Relaxed structures from a DFT study of CH3C(C)CH adsorbed on Ru(0001) precovered with 9.8 O per nm²

They can include metastable forms and reference structures, such as a clean host or a free molecule. Learned potentials proposed many of the starting structures, and made any amorphous part.

A slab (C4H4O10Ru64), relaxed in rev-vdW-DF2 with the first 32 atoms held:
82
Lattice="10.8425 0 0 -5.4212 9.3898 0 0 0 25" pbc="T T F"
Ru 0 1.565 6
Ru 2.711 1.565 6
Ru 5.421 1.565 6
Ru 8.132 1.565 6
Ru -1.355 3.912 6
Ru 1.355 3.912 6
Ru 4.066 3.912 6
Ru 6.777 3.912 6
Ru -2.711 6.26 6
Ru 0 6.26 6
Ru 2.711 6.26 6
Ru 5.421 6.26 6
Ru -4.066 8.607 6
Ru -1.355 8.607 6
Ru 1.355 8.607 6
Ru 4.066 8.607 6
Ru 1.355 0.783 8.138
Ru 4.066 0.783 8.138
Ru 6.777 0.783 8.138
Ru 9.487 0.783 8.138
Ru 0 3.13 8.138
Ru 2.711 3.13 8.138
Ru 5.421 3.13 8.138
Ru 8.132 3.13 8.138
Ru -1.355 5.477 8.138
Ru 1.355 5.477 8.138
Ru 4.066 5.477 8.138
Ru 6.777 5.477 8.138
Ru -2.711 7.825 8.138
Ru 0 7.825 8.138
Ru 2.711 7.825 8.138
Ru 5.421 7.825 8.138
Ru 0.016 1.546 10.217
Ru 1.36 3.902 10.241
Ru 4.072 3.891 10.238
Ru -2.723 6.284 10.234
Ru -4.046 8.618 10.246
Ru 1.344 8.615 10.249
Ru 2.69 1.567 10.328
Ru 5.435 1.581 10.283
Ru 8.117 1.553 10.251
Ru -1.358 3.927 10.319
Ru 6.758 3.91 10.258
Ru -0.033 6.271 10.296
Ru 2.724 6.259 10.27
Ru 5.426 6.256 10.283
Ru -1.376 8.592 10.26
Ru 4.057 8.613 10.29
Ru 1.345 0.772 12.423
Ru 4.041 0.801 12.431
Ru 9.483 0.816 12.404
Ru -0.006 3.099 12.365
Ru 8.149 3.135 12.42
Ru 1.327 5.521 12.379
Ru 6.825 5.471 12.396
Ru 4.082 5.579 12.43
Ru 0.028 7.842 12.392
Ru 2.789 7.759 12.433
Ru 5.334 7.778 12.436
Ru 6.813 0.77 12.498
Ru 2.729 3.132 12.45
Ru 5.405 3.163 12.482
Ru -1.277 5.432 12.517
Ru -2.716 7.827 12.47
C 1.321 3.89 13.611
O -0.007 1.556 13.67
O 5.368 1.572 13.672
O 8.194 1.587 13.693
O 4.049 4.008 13.677
O 6.816 3.958 13.667
O -2.701 6.23 13.666
O 1.428 8.507 13.665
O -4.144 8.587 13.651
O -1.342 8.623 13.66
O 4.065 7.038 13.832
C -0.049 5.719 14.149
C 1.045 4.915 14.566
H -0.312 6.568 14.796
H 2.921 4.888 15.621
C 1.881 5.197 15.778
H 1.852 6.265 16.036
H 1.478 4.62 16.626

A slab (C4H4O10Ru64), relaxed in rev-vdW-DF2 with the first 32 atoms held:
82
Lattice="10.8425 0 0 -5.4212 9.3898 0 0 0 25" pbc="T T F"
Ru 0 1.565 6
Ru 2.711 1.565 6
Ru 5.421 1.565 6
Ru 8.132 1.565 6
Ru -1.355 3.912 6
Ru 1.355 3.912 6
Ru 4.066 3.912 6
Ru 6.777 3.912 6
Ru -2.711 6.26 6
Ru 0 6.26 6
Ru 2.711 6.26 6
Ru 5.421 6.26 6
Ru -4.066 8.607 6
Ru -1.355 8.607 6
Ru 1.355 8.607 6
Ru 4.066 8.607 6
Ru 1.355 0.783 8.138
Ru 4.066 0.783 8.138
Ru 6.777 0.783 8.138
Ru 9.487 0.783 8.138
Ru 0 3.13 8.138
Ru 2.711 3.13 8.138
Ru 5.421 3.13 8.138
Ru 8.132 3.13 8.138
Ru -1.355 5.477 8.138
Ru 1.355 5.477 8.138
Ru 4.066 5.477 8.138
Ru 6.777 5.477 8.138
Ru -2.711 7.825 8.138
Ru 0 7.825 8.138
Ru 2.711 7.825 8.138
Ru 5.421 7.825 8.138
Ru -0.003 1.545 10.233
Ru -2.731 6.26 10.23
Ru -1.357 8.603 10.239
Ru 1.355 8.6 10.222
Ru 2.709 1.572 10.259
Ru 5.416 1.57 10.326
Ru 8.148 1.565 10.252
Ru -1.373 3.93 10.31
Ru 1.365 3.905 10.254
Ru 4.048 3.906 10.253
Ru 6.782 3.929 10.264
Ru -0.027 6.265 10.299
Ru 2.717 6.261 10.307
Ru 5.429 6.254 10.261
Ru -4.073 8.608 10.328
Ru 4.065 8.623 10.264
Ru 1.359 0.754 12.446
Ru 4.071 0.782 12.397
Ru 6.769 0.788 12.423
Ru -0.022 3.112 12.383
Ru 5.421 3.106 12.432
Ru 8.138 3.128 12.406
Ru 1.343 5.543 12.396
Ru 4.062 5.48 12.423
Ru -2.707 7.812 12.412
Ru 2.698 7.806 12.421
Ru 5.434 7.83 12.413
Ru 0.048 7.867 12.379
Ru 9.516 0.795 12.478
Ru 2.743 3.136 12.517
Ru -1.283 5.437 12.534
Ru 6.818 5.494 12.476
C 1.291 3.945 13.614
O -1.341 8.606 13.635
O 2.749 1.497 13.687
O 0.025 1.571 13.703
O 8.113 1.602 13.662
O 4.114 3.934 13.71
O 6.809 3.876 13.66
O -2.669 6.278 13.695
O 5.41 6.303 13.661
O 1.357 8.591 13.687
O 4.086 8.556 13.663
C -0.05 5.768 14.156
C 1.04 4.964 14.581
H -0.32 6.622 14.793
H 2.923 4.928 15.624
C 1.883 5.238 15.789
H 1.853 6.303 16.056
H 1.487 4.654 16.636

A slab (C4H4O10Ru64), relaxed in rev-vdW-DF2 with the first 32 atoms held:
82
Lattice="10.8425 0 0 -5.4212 9.3898 0 0 0 25" pbc="T T F"
Ru 0 1.565 6
Ru 2.711 1.565 6
Ru 5.421 1.565 6
Ru 8.132 1.565 6
Ru -1.355 3.912 6
Ru 1.355 3.912 6
Ru 4.066 3.912 6
Ru 6.777 3.912 6
Ru -2.711 6.26 6
Ru 0 6.26 6
Ru 2.711 6.26 6
Ru 5.421 6.26 6
Ru -4.066 8.607 6
Ru -1.355 8.607 6
Ru 1.355 8.607 6
Ru 4.066 8.607 6
Ru 1.355 0.783 8.138
Ru 4.066 0.783 8.138
Ru 6.777 0.783 8.138
Ru 9.487 0.783 8.138
Ru 0 3.13 8.138
Ru 2.711 3.13 8.138
Ru 5.421 3.13 8.138
Ru 8.132 3.13 8.138
Ru -1.355 5.477 8.138
Ru 1.355 5.477 8.138
Ru 4.066 5.477 8.138
Ru 6.777 5.477 8.138
Ru -2.711 7.825 8.138
Ru 0 7.825 8.138
Ru 2.711 7.825 8.138
Ru 5.421 7.825 8.138
Ru 0.011 1.546 10.235
Ru -2.726 6.282 10.238
Ru 1.354 8.613 10.229
Ru 2.692 1.57 10.294
Ru 5.423 1.576 10.279
Ru 8.12 1.55 10.258
Ru -1.346 3.935 10.28
Ru 1.364 3.9 10.255
Ru 4.068 3.889 10.27
Ru 6.756 3.912 10.25
Ru -0.028 6.276 10.295
Ru 2.723 6.264 10.264
Ru 5.425 6.251 10.284
Ru -4.044 8.625 10.27
Ru -1.369 8.6 10.285
Ru 4.053 8.604 10.265
Ru 9.47 0.839 12.338
Ru 8.154 3.112 12.33
Ru 6.857 0.769 12.408
Ru -0.07 3.111 12.381
Ru 1.337 5.53 12.378
Ru 6.827 5.467 12.407
Ru 4.082 5.581 12.429
Ru 0.023 7.845 12.401
Ru 2.792 7.788 12.422
Ru 5.332 7.77 12.427
Ru 1.33 0.776 12.518
Ru 4.063 0.78 12.503
Ru 2.718 3.138 12.534
Ru 5.452 3.152 12.475
Ru -1.271 5.443 12.51
Ru -2.718 7.804 12.486
C 1.258 3.947 13.605
O 6.901 3.894 13.644
O -0.172 1.565 13.697
O 2.711 1.556 13.748
O 5.523 1.559 13.653
O 4.108 4.042 13.682
O -2.705 6.206 13.674
O -4.178 8.529 13.668
O -1.322 8.557 13.691
O 1.457 8.585 13.653
O 4.052 7.049 13.827
C -0.057 5.787 14.142
C 1.025 4.973 14.567
H -0.335 6.631 14.788
H 2.901 4.893 15.617
C 1.871 5.237 15.774
H 1.877 6.307 16.023
H 1.452 4.679 16.628

A slab (C4H4O10Ru64), relaxed in rev-vdW-DF2 with the first 32 atoms held:
82
Lattice="10.8425 0 0 -5.4212 9.3898 0 0 0 25" pbc="T T F"
Ru 0 1.565 6
Ru 2.711 1.565 6
Ru 5.421 1.565 6
Ru 8.132 1.565 6
Ru -1.355 3.912 6
Ru 1.355 3.912 6
Ru 4.066 3.912 6
Ru 6.777 3.912 6
Ru -2.711 6.26 6
Ru 0 6.26 6
Ru 2.711 6.26 6
Ru 5.421 6.26 6
Ru -4.066 8.607 6
Ru -1.355 8.607 6
Ru 1.355 8.607 6
Ru 4.066 8.607 6
Ru 1.355 0.783 8.138
Ru 4.066 0.783 8.138
Ru 6.777 0.783 8.138
Ru 9.487 0.783 8.138
Ru 0 3.13 8.138
Ru 2.711 3.13 8.138
Ru 5.421 3.13 8.138
Ru 8.132 3.13 8.138
Ru -1.355 5.477 8.138
Ru 1.355 5.477 8.138
Ru 4.066 5.477 8.138
Ru 6.777 5.477 8.138
Ru -2.711 7.825 8.138
Ru 0 7.825 8.138
Ru 2.711 7.825 8.138
Ru 5.421 7.825 8.138
Ru 5.436 1.58 10.241
Ru 4.068 3.903 10.235
Ru -2.713 6.237 10.236
Ru 5.433 6.254 10.239
Ru 1.346 8.615 10.243
Ru 8.128 1.546 10.277
Ru -0.018 1.562 10.256
Ru 2.703 1.574 10.29
Ru -1.353 3.927 10.272
Ru 1.343 3.886 10.264
Ru 6.762 3.923 10.332
Ru -0.054 6.25 10.27
Ru 2.742 6.264 10.292
Ru -4.068 8.605 10.298
Ru -1.369 8.602 10.271
Ru 4.055 8.632 10.256
Ru 0.055 7.833 12.327
Ru 3.974 0.742 12.435
Ru 5.412 3.126 12.424
Ru 8.085 3.141 12.431
Ru 4.095 5.482 12.386
Ru 6.806 5.489 12.423
Ru 1.379 5.553 12.352
Ru 2.709 7.805 12.415
Ru 5.389 7.82 12.399
Ru -2.692 7.92 12.441
Ru 1.451 0.733 12.451
Ru 6.749 0.792 12.483
Ru 9.502 0.76 12.492
Ru -0.006 3.11 12.463
Ru 2.707 3.169 12.462
Ru -1.308 5.503 12.572
O 0.098 1.494 13.676
O 5.326 1.555 13.658
O 8.098 1.607 13.684
O -1.441 3.873 13.696
O 4.094 3.942 13.678
C 1.338 3.978 13.65
O 5.437 6.264 13.65
O -2.736 6.354 13.686
O 1.315 8.547 13.674
O 4.069 8.534 13.692
O -2.693 9.381 13.838
C 0.063 5.972 14.06
C 1.093 5.088 14.525
H -0.156 6.838 14.701
H 2.972 5.037 15.579
C 1.946 5.404 15.719
H 1.965 6.484 15.92
H 1.52 4.892 16.597

A slab (C4H4O10Ru64), relaxed in rev-vdW-DF2 with the first 32 atoms held:
82
Lattice="10.8425 0 0 -5.4212 9.3898 0 0 0 25" pbc="T T F"
Ru 0 1.565 6
Ru 2.711 1.565 6
Ru 5.421 1.565 6
Ru 8.132 1.565 6
Ru -1.355 3.912 6
Ru 1.355 3.912 6
Ru 4.066 3.912 6
Ru 6.777 3.912 6
Ru -2.711 6.26 6
Ru 0 6.26 6
Ru 2.711 6.26 6
Ru 5.421 6.26 6
Ru -4.066 8.607 6
Ru -1.355 8.607 6
Ru 1.355 8.607 6
Ru 4.066 8.607 6
Ru 1.355 0.783 8.138
Ru 4.066 0.783 8.138
Ru 6.777 0.783 8.138
Ru 9.487 0.783 8.138
Ru 0 3.13 8.138
Ru 2.711 3.13 8.138
Ru 5.421 3.13 8.138
Ru 8.132 3.13 8.138
Ru -1.355 5.477 8.138
Ru 1.355 5.477 8.138
Ru 4.066 5.477 8.138
Ru 6.777 5.477 8.138
Ru -2.711 7.825 8.138
Ru 0 7.825 8.138
Ru 2.711 7.825 8.138
Ru 5.421 7.825 8.138
Ru 8.146 1.575 10.243
Ru -2.732 6.274 10.243
Ru 1.361 8.6 10.231
Ru 0.005 1.546 10.266
Ru 2.709 1.579 10.252
Ru 5.423 1.573 10.324
Ru -1.38 3.924 10.283
Ru 1.364 3.898 10.251
Ru 4.042 3.904 10.256
Ru 6.784 3.917 10.265
Ru -0.024 6.266 10.295
Ru 2.718 6.258 10.3
Ru 5.42 6.263 10.277
Ru -4.07 8.597 10.27
Ru -1.364 8.596 10.262
Ru 4.07 8.602 10.258
Ru -0.042 3.107 12.334
Ru 1.35 0.782 12.415
Ru 4.099 0.791 12.412
Ru 6.776 0.794 12.431
Ru 9.518 0.822 12.436
Ru 5.415 3.103 12.422
Ru 8.174 3.114 12.416
Ru 1.344 5.52 12.396
Ru 4.056 5.479 12.424
Ru 2.704 7.805 12.425
Ru 0.043 7.858 12.381
Ru 2.706 3.127 12.505
Ru -1.292 5.44 12.525
Ru 6.816 5.465 12.486
Ru -2.686 7.806 12.496
Ru 5.399 7.841 12.473
C 1.21 3.868 13.625
O 2.735 1.53 13.669
O 8.172 1.596 13.674
O 6.811 3.841 13.654
O 4.087 3.925 13.693
O -2.66 6.213 13.72
O 5.375 6.259 13.668
O -4.091 8.648 13.675
O -1.276 8.621 13.662
O 1.364 8.585 13.672
O 4.041 8.626 13.669
C -0.048 5.766 14.141
C 1.014 4.926 14.566
H -0.3 6.62 14.784
H 2.891 4.828 15.615
C 1.86 5.168 15.779
H 1.859 6.232 16.05
H 1.444 4.593 16.623
